Relaxed structures from a DFT study of Cl on O's site in amorphous In-Ga-Zn oxide (In:Ga:Zn = 1:1:4)

They can include metastable forms and reference structures, such as a clean host or a free molecule. Learned potentials proposed many of the starting structures, and made any amorphous part.

A periodic cell (ClGa12In12O83Zn48, charge +1), relaxed in r2SCAN:
156
Lattice="12.4251 0 0 0 12.4251 0 0 0 12.4251" pbc="T T T"
Zn 5.947 9.329 0.221
O 4.206 0.387 0.414
Zn 6.055 0.87 0.503
Zn 10.782 3.317 0.538
Cl 5.484 3.429 0.487
O 9.814 10.202 0.463
O 2.267 10.744 0.64
Ga 10.593 8.572 0.73
O 1.841 3.605 0.864
Zn 7.8 4.098 0.889
O 11.165 5.195 0.968
O 2.95 6.052 0.976
Ga 1.179 12.287 1.013
In 0.856 5.587 1.072
O 4.347 8.469 1.054
O 12.38 8.569 1.133
Zn 7.569 7.257 1.197
O 11.759 12.134 1.254
O 8.932 0.275 1.523
O 9.534 7.371 1.624
Zn 8.479 10.697 1.748
O 7.093 9.362 1.776
Zn 3.401 9.897 2.138
O 10.598 2.476 2.187
Ga 10.568 0.671 2.349
O 1.895 0.89 2.285
Zn 4.083 0.612 2.403
O 6.125 1.075 2.425
Ga 2.104 2.724 2.47
In 4.105 6.88 2.516
Zn 10.735 6.12 2.653
O 7.713 4.05 2.766
O 6.264 6.728 2.762
O 0.335 6.474 2.945
Zn 5.829 2.933 3.037
O 3.816 2.487 3.175
O 2.694 8.449 3.237
In 0.561 8.607 3.223
Zn 7.665 0.365 3.333
O 3.853 11.351 3.315
Zn 9.278 3.212 3.474
Zn 6.595 8.576 3.472
O 1.065 3.68 3.6
O 0.726 10.669 3.578
O 8.816 11.188 3.575
O 11.069 0.479 4.101
Zn 7.119 5.408 4.087
O 11.041 8.896 4.06
Zn 1.439 5.449 4.286
O 3.353 6.055 4.327
O 9.769 6.107 4.3
Zn 2.076 11.839 4.316
O 8.13 1.774 4.569
Zn 0.029 2.489 4.728
O 5.841 3.895 4.724
In 11.369 10.921 4.703
O 10.631 3.274 4.869
Ga 9.804 7.838 4.936
O 8.064 8.584 4.891
O 5.268 8.915 4.874
Zn 4.889 10.887 4.912
O 1.606 1.149 5.125
Zn 3.275 2.172 5.053
Ga 8.218 10.455 5.12
Zn 9.864 1.443 5.349
In 3.29 8.143 5.28
O 6.702 11.511 5.374
Zn 10.842 5.058 5.577
Zn 6.558 2.231 5.682
In 4.618 5.062 5.938
O 0.285 5.793 5.916
O 6.994 5.975 6.015
O 1.399 8.627 5.954
O 3.177 11.085 6.007
O 4.809 1.424 6.128
O 2.928 3.797 6.215
O 9.717 10.638 6.185
O 0.04 11.503 6.488
O 4.439 7.022 6.617
In 6.41 7.889 6.62
Zn 0.001 7.614 6.74
O 10.432 7.793 6.698
O 0.198 2.89 6.806
Zn 1.589 10.312 6.929
In 0.889 0.954 7.15
O 10.368 1.158 7.125
O 7.396 2.924 7.316
In 1.347 4.624 7.331
Zn 7.935 4.833 7.272
O 9.87 4.916 7.308
Zn 6.921 11.566 7.277
Zn 4.042 12.26 7.305
O 7.26 9.578 7.485
Zn 4.071 2.571 7.582
Zn 10.817 11.77 7.551
Zn 9.251 9.174 7.68
Zn 10.988 3.289 7.793
Zn 8.733 1.75 8.005
O 2.757 1.166 8.1
O 4.787 4.355 8.057
O 3.973 9.171 8.383
Zn 3.997 7.24 8.505
O 5.427 11.614 8.524
In 10.448 6.442 8.64
O 8.013 0.073 8.653
O 2.447 6.016 8.661
O 12.239 4.729 8.762
O 12.202 7.687 8.809
Zn 6.272 3.38 8.924
O 1.115 10.414 8.859
O 10.267 10.489 8.931
O 5.94 7.487 8.976
O 8.869 7.728 9.042
O 12.412 0.576 9.087
O 9.87 2.657 9.305
In 5.858 9.637 9.319
O 5.167 1.938 9.426
O 7.475 4.777 9.441
Zn 11.876 9.485 9.457
Zn 3.604 4.702 9.581
Zn 2.782 9.786 9.644
Zn 6.271 0.432 9.79
Zn 1.247 6.972 9.907
Ga 8.957 11.485 9.861
Zn 3.381 1.425 9.994
Zn 11.184 1.572 10.165
Ga 0.985 11.896 10.165
O 7.814 10.162 10.347
O 2.893 11.846 10.298
Zn 8.92 3.922 10.403
O 10.311 5.343 10.499
Ga 12.033 4.657 10.569
In 6.524 6.251 10.597
O 2.857 3.232 10.678
Ga 8.629 8.534 10.684
O 10.031 0.091 11.042
O 4.451 5.862 11.035
O 2.211 8.387 10.964
O 12.317 10.577 11.178
O 4.929 10.169 11.261
O 11.922 2.991 11.37
O 0.832 5.741 11.383
O 10.245 8.005 11.415
O 7.114 0.433 11.479
O 1.022 0.618 11.744
Zn 1.37 2.501 11.738
O 7.101 8.014 11.675
Ga 3.701 11.374 11.895
Zn 3.554 7.399 11.987
Zn 8.704 1.157 12.237
O 8.955 3.05 12.159
Zn 9.814 6.153 12.207
Zn 1.093 9.315 12.234
Ga 10.985 11.398 12.187
Zn 3.45 4.448 12.269
O 7.859 5.702 12.317

A periodic cell (ClGa12In12O83Zn48, charge +1), relaxed in HSE06:
156
Lattice="12.4251 0 0 0 12.4251 0 0 0 12.4251" pbc="T T T"
Zn 5.928 9.294 0.208
O 4.195 0.379 0.412
Zn 6.026 0.902 0.485
Cl 5.483 3.44 0.493
O 9.828 10.209 0.457
Zn 10.775 3.318 0.553
O 2.266 10.75 0.638
Ga 10.592 8.579 0.711
O 1.837 3.604 0.875
Zn 7.795 4.108 0.896
O 11.174 5.193 0.965
O 2.947 6.043 0.987
Ga 1.187 12.299 0.998
In 0.858 5.568 1.067
O 4.328 8.466 1.061
O 12.372 8.594 1.12
Zn 7.576 7.267 1.193
O 11.771 12.143 1.238
O 8.936 0.266 1.506
O 9.549 7.379 1.613
O 7.095 9.314 1.749
Zn 8.467 10.676 1.72
O 10.594 2.454 2.192
Zn 3.385 9.899 2.152
Ga 10.564 0.652 2.336
O 1.892 0.894 2.276
Zn 4.085 0.61 2.402
O 6.116 1.099 2.409
Ga 2.102 2.719 2.476
In 4.094 6.883 2.513
Zn 10.754 6.147 2.642
O 7.715 4.058 2.776
O 6.236 6.723 2.764
O 0.354 6.487 2.917
Zn 5.814 2.946 3.037
O 3.805 2.483 3.181
O 2.682 8.44 3.24
In 0.558 8.616 3.185
Zn 7.659 0.391 3.305
O 3.858 11.353 3.32
Zn 9.276 3.194 3.477
Zn 6.601 8.562 3.471
O 8.7 11.176 3.539
O 1.081 3.693 3.599
O 0.748 10.652 3.603
O 11.009 0.404 4.084
Zn 7.084 5.408 4.086
O 11.063 8.902 4.061
Zn 1.439 5.466 4.279
O 3.356 6.063 4.324
O 9.808 6.13 4.296
Zn 2.088 11.844 4.333
O 8.129 1.775 4.568
O 5.818 3.904 4.732
In 11.407 10.901 4.723
Zn 0.059 2.549 4.77
O 10.642 3.27 4.876
Ga 9.815 7.854 4.935
O 8.073 8.587 4.886
O 5.258 8.902 4.867
Zn 4.885 10.875 4.924
O 1.598 1.162 5.135
Zn 3.275 2.181 5.064
Ga 8.204 10.459 5.109
Zn 9.878 1.429 5.33
In 3.292 8.12 5.269
O 6.688 11.489 5.419
Zn 10.833 5.067 5.579
Zn 6.566 2.25 5.691
In 4.602 5.058 5.947
O 0.297 5.787 5.919
O 7.005 5.983 6.018
O 1.443 8.613 6.003
O 3.187 11.115 6.021
O 4.811 1.444 6.137
O 2.918 3.812 6.229
O 9.717 10.638 6.15
O 0.052 11.508 6.496
O 4.448 7.013 6.605
In 6.405 7.881 6.609
Zn 0.013 7.609 6.74
O 10.447 7.804 6.69
O 0.211 2.891 6.834
Zn 1.616 10.313 6.937
O 10.359 1.162 7.117
In 0.895 0.955 7.157
O 7.411 2.934 7.323
In 1.342 4.633 7.34
Zn 7.943 4.844 7.285
O 9.881 4.934 7.319
Zn 6.931 11.528 7.308
Zn 4.061 12.28 7.319
O 7.258 9.541 7.491
Zn 10.803 11.771 7.52
Zn 4.066 2.575 7.588
Zn 9.251 9.163 7.668
Zn 10.989 3.299 7.8
Zn 8.739 1.747 8.014
O 2.753 1.172 8.105
O 4.78 4.356 8.059
O 3.974 9.163 8.398
Zn 4 7.237 8.489
O 5.432 11.593 8.54
In 10.461 6.447 8.648
O 8.021 0.069 8.658
O 2.447 6.008 8.662
O 12.249 4.736 8.774
O 12.199 7.687 8.814
Zn 6.268 3.381 8.908
O 1.125 10.421 8.864
O 10.265 10.491 8.908
O 5.937 7.479 8.982
O 8.883 7.717 9.033
O 0.004 0.589 9.088
O 9.877 2.66 9.308
In 5.851 9.617 9.32
O 5.172 1.932 9.425
Zn 11.883 9.5 9.435
O 7.463 4.768 9.469
Zn 3.604 4.706 9.591
Zn 2.785 9.783 9.656
Zn 6.277 0.424 9.787
Zn 1.243 6.96 9.908
Ga 8.964 11.473 9.853
Zn 3.386 1.429 9.995
Zn 11.187 1.569 10.166
Ga 0.992 11.902 10.159
O 7.819 10.155 10.332
O 2.892 11.843 10.305
Zn 8.929 3.925 10.411
O 10.314 5.349 10.498
Ga 12.026 4.654 10.575
In 6.514 6.244 10.596
O 2.86 3.232 10.688
Ga 8.618 8.523 10.663
O 10.032 0.081 11.033
O 4.455 5.858 11.044
O 2.203 8.378 10.968
O 12.318 10.589 11.169
O 4.918 10.161 11.259
O 11.918 2.994 11.375
O 0.828 5.731 11.39
O 10.225 8.006 11.411
O 7.104 0.449 11.482
O 7.091 8.003 11.641
O 1.036 0.625 11.736
Zn 1.364 2.513 11.739
Ga 3.7 11.369 11.894
Zn 3.54 7.389 11.995
Zn 8.704 1.152 12.226
O 8.952 3.052 12.171
Zn 9.812 6.155 12.209
Zn 1.091 9.333 12.221
Ga 10.991 11.404 12.182
Zn 3.448 4.444 12.276
O 7.856 5.714 12.329

A periodic cell (ClGa12In12O83Zn48, charge -1), relaxed in r2SCAN:
156
Lattice="12.4251 0 0 0 12.4251 0 0 0 12.4251" pbc="T T T"
Zn 5.954 9.457 0.035
O 9.716 10.23 0.414
O 4.271 0.344 0.475
Zn 6.125 0.801 0.535
Zn 10.789 3.276 0.561
O 2.231 10.742 0.646
Ga 10.506 8.609 0.719
O 1.839 3.569 0.872
Zn 7.733 3.993 0.853
O 11.136 5.169 0.974
In 0.832 5.588 1.083
O 2.879 6.037 1.063
O 4.525 8.558 1.141
O 12.284 8.621 1.128
Ga 1.107 12.235 1.092
Zn 7.604 7.06 1.212
O 11.687 12.065 1.321
O 8.909 0.398 1.49
O 9.517 7.384 1.644
O 6.719 10.066 1.694
Zn 8.393 10.872 1.667
Zn 3.394 9.834 2.147
O 10.66 2.449 2.226
O 1.874 0.886 2.285
Zn 4.103 0.623 2.43
Ga 10.524 0.639 2.421
O 6.121 1.222 2.434
Ga 2.061 2.705 2.494
In 4.45 5.668 2.549
O 7.763 4.08 2.738
Zn 10.699 6.118 2.658
O 6.49 6.812 2.779
Zn 5.922 8.698 2.792
Zn 5.745 3.108 3.009
O 0.244 6.472 2.95
O 3.779 2.484 3.203
O 2.529 8.48 3.183
In 0.496 8.65 3.176
O 3.821 11.358 3.297
Zn 7.606 0.421 3.353
Zn 9.297 3.198 3.463
O 8.931 11.317 3.501
O 1.026 3.662 3.625
O 0.691 10.742 3.553
Zn 7.35 5.496 4.095
O 11.071 8.929 4.141
O 11.121 0.53 4.171
Zn 1.367 5.461 4.268
O 9.73 6.11 4.322
Zn 2.096 11.804 4.348
O 3.294 5.957 4.388
O 8.151 1.789 4.598
O 5.203 8.949 4.61
Zn 12.418 2.428 4.725
O 5.901 3.953 4.779
In 11.45 10.957 4.806
O 10.609 3.285 4.899
O 8.156 8.637 4.864
Zn 4.898 10.908 4.862
Ga 9.835 7.845 4.971
Ga 8.302 10.481 4.97
O 1.609 1.133 5.135
Zn 3.268 2.168 5.087
In 3.275 8.026 5.059
O 6.749 11.483 5.296
Zn 9.858 1.452 5.402
Zn 10.831 5.061 5.601
Zn 6.592 2.307 5.695
O 0.263 5.793 5.937
In 4.658 5.086 6.005
O 7.113 6.026 6.002
O 3.236 11.157 5.997
O 4.851 1.471 6.125
In 6.482 8.013 6.113
O 1.535 8.587 6.077
O 9.698 10.685 6.191
O 2.974 3.781 6.273
O 4.566 7.114 6.516
O 0.119 11.413 6.605
O 10.471 7.807 6.736
O 0.204 2.853 6.81
Zn 0.058 7.642 6.76
Zn 1.933 10.175 7.138
In 0.915 0.908 7.161
O 10.383 1.136 7.167
Zn 6.991 11.527 7.207
In 1.356 4.605 7.319
Zn 7.94 4.898 7.337
O 9.887 4.929 7.345
Zn 4.093 12.334 7.275
O 7.428 2.959 7.358
O 7.18 9.502 7.426
Zn 4.106 2.608 7.602
Zn 10.854 11.747 7.599
Zn 9.195 9.166 7.663
Zn 11.004 3.288 7.808
Zn 8.737 1.743 8.03
O 2.779 1.196 8.082
O 4.807 4.411 8.116
O 3.793 9.257 8.269
Zn 3.971 7.312 8.368
O 5.472 11.616 8.447
O 8.029 0.039 8.632
O 2.463 6.044 8.634
In 10.466 6.48 8.649
O 12.276 4.69 8.763
O 12.234 7.687 8.849
O 10.245 10.446 8.944
Zn 6.289 3.407 8.965
O 8.832 7.715 9.04
O 1.23 10.37 9.011
O 0.003 0.543 9.113
In 5.785 9.622 9.159
O 9.872 2.661 9.323
O 5.692 7.544 9.299
O 5.195 1.922 9.366
O 7.462 4.836 9.462
Zn 11.912 9.503 9.454
Zn 3.61 4.787 9.642
Zn 6.274 0.407 9.768
Zn 1.295 6.964 9.949
Zn 2.899 9.676 9.866
Ga 8.917 11.436 9.877
Zn 3.389 1.488 9.982
Zn 11.191 1.557 10.164
Ga 1.008 11.887 10.218
O 7.742 10.108 10.299
Zn 8.914 3.957 10.4
O 2.894 12.021 10.365
O 10.334 5.343 10.475
Ga 12.046 4.628 10.562
O 2.823 3.246 10.677
In 6.456 6.24 10.712
Ga 8.58 8.5 10.689
O 10.022 0.068 11.015
O 2.244 8.298 11.111
O 4.726 10.136 11.102
O 4.418 5.8 11.197
O 12.285 10.557 11.205
O 11.926 2.973 11.376
O 0.801 5.734 11.391
O 10.205 7.99 11.418
O 7.134 0.296 11.456
O 0.901 0.584 11.821
Zn 1.371 2.446 11.758
O 7.164 8.004 11.853
Ga 3.661 11.411 11.93
O 8.995 3.035 12.136
Zn 8.694 1.162 12.151
Zn 9.847 6.132 12.191
Ga 10.962 11.399 12.197
Zn 3.46 4.41 12.332
O 7.899 5.612 12.273
Zn 3.606 7.404 12.276
Zn 1.063 9.295 12.254
Cl 5.672 3.203 12.354

A periodic cell (ClGa12In12O83Zn48, charge -1), relaxed in HSE06:
156
Lattice="12.4251 0 0 0 12.4251 0 0 0 12.4251" pbc="T T T"
Zn 5.924 9.426 0.017
O 9.694 10.233 0.394
O 4.245 0.344 0.488
Zn 6.068 0.888 0.494
Zn 10.779 3.28 0.569
O 2.215 10.74 0.633
Ga 10.473 8.616 0.72
O 1.825 3.552 0.896
Zn 7.736 3.997 0.889
O 11.144 5.172 0.97
In 0.836 5.56 1.088
O 2.884 6.008 1.074
O 4.483 8.567 1.13
O 12.247 8.658 1.128
Ga 1.085 12.223 1.079
Zn 7.601 7.028 1.218
O 11.675 12.02 1.309
O 8.915 0.418 1.481
Zn 8.361 10.871 1.639
O 9.499 7.395 1.651
O 6.699 10.039 1.659
O 10.746 2.415 2.221
Zn 3.349 9.831 2.151
O 1.82 0.859 2.288
Zn 4.086 0.592 2.435
Ga 10.539 0.618 2.404
O 6.093 1.325 2.393
Ga 2.001 2.664 2.507
In 4.466 5.616 2.512
Zn 10.682 6.12 2.648
O 8.094 4.324 2.703
O 6.409 6.801 2.743
Zn 5.879 8.695 2.759
O 0.261 6.475 2.922
Zn 5.502 3.152 2.953
Zn 7.639 0.54 3.241
O 3.686 2.394 3.249
O 2.496 8.473 3.19
In 0.474 8.655 3.151
O 3.814 11.34 3.311
Zn 9.427 3.235 3.462
O 8.805 11.344 3.466
O 1.035 3.668 3.647
O 0.705 10.722 3.582
Zn 7.312 5.46 4.066
O 11.061 0.458 4.157
O 11.086 8.958 4.152
Zn 1.383 5.474 4.255
O 3.334 5.946 4.344
O 9.841 6.161 4.362
Zn 2.096 11.784 4.386
O 8.177 1.844 4.547
O 5.191 8.927 4.596
O 5.896 3.96 4.72
Zn 0.045 2.468 4.81
In 11.482 10.949 4.836
O 10.673 3.281 4.949
O 8.171 8.646 4.875
Ga 8.27 10.501 4.947
Zn 4.897 10.888 4.872
Ga 9.862 7.88 4.994
In 3.283 7.987 5.025
Zn 3.233 2.155 5.139
O 1.583 1.116 5.171
Zn 9.863 1.444 5.372
O 6.717 11.448 5.361
Zn 6.613 2.332 5.648
Zn 10.869 5.084 5.622
In 4.67 5.075 5.984
O 0.319 5.794 5.951
O 7.108 6.017 5.972
O 3.265 11.178 6.028
O 4.865 1.507 6.129
In 6.489 8.001 6.072
O 1.611 8.554 6.123
O 9.664 10.688 6.168
O 2.976 3.809 6.277
O 4.578 7.095 6.493
O 0.071 11.434 6.63
Zn 0.093 7.643 6.775
O 10.504 7.837 6.752
O 0.242 2.84 6.881
In 0.917 0.875 7.197
O 10.347 1.165 7.158
Zn 2.124 10.082 7.214
Zn 7.004 11.473 7.245
O 7.434 2.977 7.329
In 1.365 4.606 7.344
Zn 7.964 4.912 7.325
Zn 4.136 12.376 7.281
O 9.909 4.955 7.359
O 7.157 9.442 7.439
Zn 4.114 2.626 7.601
Zn 10.786 11.764 7.554
Zn 9.187 9.158 7.66
Zn 11.005 3.293 7.815
Zn 8.722 1.754 8.043
O 2.788 1.211 8.074
O 4.805 4.426 8.111
Zn 3.988 7.277 8.345
O 3.779 9.226 8.296
O 5.471 11.582 8.468
O 8.032 0.035 8.639
O 2.47 6.026 8.654
In 10.482 6.495 8.664
O 12.285 4.716 8.777
Zn 6.295 3.415 8.929
O 12.242 7.697 8.86
O 10.24 10.454 8.925
O 8.845 7.709 9.044
O 1.277 10.381 9.028
O 0.021 0.56 9.136
In 5.781 9.594 9.158
O 5.21 1.918 9.343
O 9.867 2.667 9.331
O 5.669 7.536 9.334
Zn 11.937 9.542 9.398
O 7.46 4.837 9.463
Zn 3.621 4.783 9.665
Zn 6.276 0.395 9.764
Zn 2.918 9.651 9.92
Ga 8.919 11.423 9.872
Zn 3.404 1.501 9.97
Zn 1.286 6.943 9.959
Zn 11.183 1.556 10.169
Ga 1.018 11.895 10.225
O 7.74 10.098 10.286
Zn 8.915 3.969 10.418
O 2.892 12.059 10.387
O 10.338 5.351 10.475
Ga 12.038 4.628 10.57
O 2.832 3.239 10.701
In 6.454 6.222 10.716
Ga 8.564 8.487 10.687
O 10.011 0.056 11.009
O 2.22 8.275 11.131
O 4.688 10.136 11.095
O 4.429 5.786 11.217
O 12.278 10.56 11.186
O 11.923 2.977 11.374
O 0.799 5.716 11.408
O 10.175 7.981 11.434
O 7.112 0.303 11.465
O 0.885 0.584 11.826
Zn 1.359 2.447 11.766
O 7.147 7.986 11.836
Ga 3.646 11.42 11.935
Zn 8.684 1.159 12.132
O 8.993 3.032 12.152
Cl 5.736 3.225 12.239
Zn 9.839 6.127 12.197
Zn 1.033 9.298 12.243
Ga 10.953 11.383 12.18
O 7.891 5.606 12.26
Zn 3.585 7.381 12.284
Zn 3.469 4.381 12.351

A periodic cell (Ga12In12O84Zn48), relaxed in r2SCAN:
156
Lattice="12.4251 0 0 0 12.4251 0 0 0 12.4251" pbc="T T T"
Zn 3.839 4.279 0.064
Zn 5.872 9.336 0.201
O 4.068 0.602 0.386
Zn 5.775 1.578 0.363
O 9.762 10.158 0.42
Zn 10.67 3.322 0.528
O 2.293 10.772 0.614
Ga 10.56 8.53 0.751
O 5.529 3.537 0.858
O 1.814 3.552 0.924
Zn 7.457 4.1 0.856
O 11.079 5.196 0.986
O 3.03 5.915 0.975
O 4.293 8.441 1.003
Ga 1.157 12.274 0.999
In 0.846 5.51 1.125
Zn 7.466 7.268 1.13
O 12.345 8.614 1.12
O 11.749 12.028 1.254
O 8.955 0.262 1.465
O 9.394 7.414 1.614
O 7.016 9.367 1.746
Zn 8.421 10.681 1.688
Zn 3.405 9.89 2.112
O 10.7 2.414 2.162
Ga 10.583 0.616 2.321
O 6.074 1.238 2.35
Zn 4.157 0.591 2.387
O 1.765 0.804 2.377
Ga 1.969 2.637 2.505
Zn 10.048 5.795 2.536
In 4.095 6.867 2.492
O 8.309 4.566 2.601
O 6.25 6.747 2.736
Zn 5.472 3.102 2.82
O 0.563 6.477 2.937
Zn 7.619 0.47 3.136
O 3.675 2.413 3.202
O 2.737 8.458 3.239
In 0.567 8.557 3.176
O 3.882 11.348 3.287
Zn 9.371 3.187 3.409
Zn 6.603 8.586 3.465
O 8.607 11.235 3.499
O 0.788 10.608 3.608
O 1.047 3.674 3.662
Zn 7.214 5.429 4.008
O 11.057 8.926 4.033
O 10.998 0.387 4.085
Zn 1.504 5.442 4.301
O 3.425 6.049 4.332
Zn 2.083 11.887 4.254
O 8.165 1.848 4.414
O 9.795 6.156 4.384
O 5.894 3.952 4.501
In 11.454 10.892 4.73
Zn 0.037 2.526 4.824
O 10.651 3.268 4.9
Ga 9.836 7.892 4.935
O 8.074 8.619 4.896
O 5.288 8.932 4.887
Zn 4.888 10.9 4.918
Zn 3.223 2.186 5.093
Ga 8.185 10.514 5.086
O 1.563 1.151 5.165
Zn 9.836 1.424 5.3
In 3.308 8.127 5.261
O 6.671 11.544 5.438
Zn 6.569 2.277 5.51
Zn 10.908 5.076 5.557
In 4.706 5.079 5.892
O 0.335 5.806 5.947
O 6.953 5.959 5.979
O 1.47 8.632 6.047
O 3.204 11.168 6.009
O 4.831 1.511 6.093
O 9.704 10.667 6.134
O 2.962 3.852 6.2
O 0.064 11.482 6.528
O 4.444 7.033 6.621
In 6.413 7.905 6.611
O 10.468 7.852 6.705
Zn 0.032 7.626 6.758
O 0.233 2.908 6.882
Zn 1.677 10.334 6.966
O 10.353 1.169 7.081
In 0.894 0.947 7.192
O 7.412 2.946 7.188
Zn 7.987 4.853 7.215
O 9.912 4.955 7.3
Zn 6.93 11.579 7.312
Zn 4.087 12.337 7.295
In 1.391 4.65 7.373
O 7.262 9.589 7.51
Zn 10.797 11.788 7.5
Zn 4.092 2.631 7.573
Zn 9.249 9.19 7.656
Zn 11.006 3.333 7.826
Zn 8.727 1.789 7.958
O 2.775 1.222 8.098
O 4.802 4.417 8.053
O 3.969 9.183 8.434
Zn 3.988 7.244 8.496
O 5.427 11.638 8.545
O 8.017 0.119 8.663
O 2.476 5.997 8.745
In 10.453 6.471 8.659
Zn 6.308 3.402 8.825
O 12.264 4.762 8.801
O 12.216 7.7 8.833
O 5.945 7.5 8.939
O 1.169 10.441 8.892
O 10.291 10.5 8.889
O 12.401 0.588 9.107
O 8.875 7.765 9.05
O 5.185 1.977 9.342
O 9.861 2.654 9.297
In 5.865 9.65 9.33
O 7.519 4.779 9.367
Zn 11.919 9.517 9.424
Zn 3.654 4.685 9.67
Zn 2.818 9.805 9.736
Zn 6.261 0.452 9.808
Ga 8.998 11.5 9.808
Zn 3.416 1.458 9.995
Zn 1.236 6.956 9.953
Zn 11.172 1.581 10.197
Ga 0.989 11.923 10.19
O 2.896 11.913 10.309
Zn 8.882 3.889 10.427
O 7.833 10.22 10.352
O 10.273 5.321 10.481
In 6.557 6.26 10.529
Ga 12.004 4.669 10.605
Ga 8.627 8.574 10.698
O 2.997 3.212 10.819
O 9.992 0.096 11.05
O 2.225 8.358 10.997
O 4.555 5.785 11.084
O 12.305 10.581 11.168
O 4.919 10.27 11.263
O 11.912 2.999 11.39
O 0.761 5.771 11.448
O 10.213 7.962 11.431
O 6.891 0.699 11.545
O 7.057 8.062 11.616
O 0.976 0.647 11.758
Zn 1.4 2.537 11.757
Ga 3.731 11.507 11.915
Zn 3.531 7.264 11.985
Zn 8.585 1.154 12.233
O 8.836 3.071 12.204
Zn 9.736 6.122 12.177
Zn 1.097 9.32 12.234
Ga 10.942 11.365 12.176
O 7.779 5.701 12.256
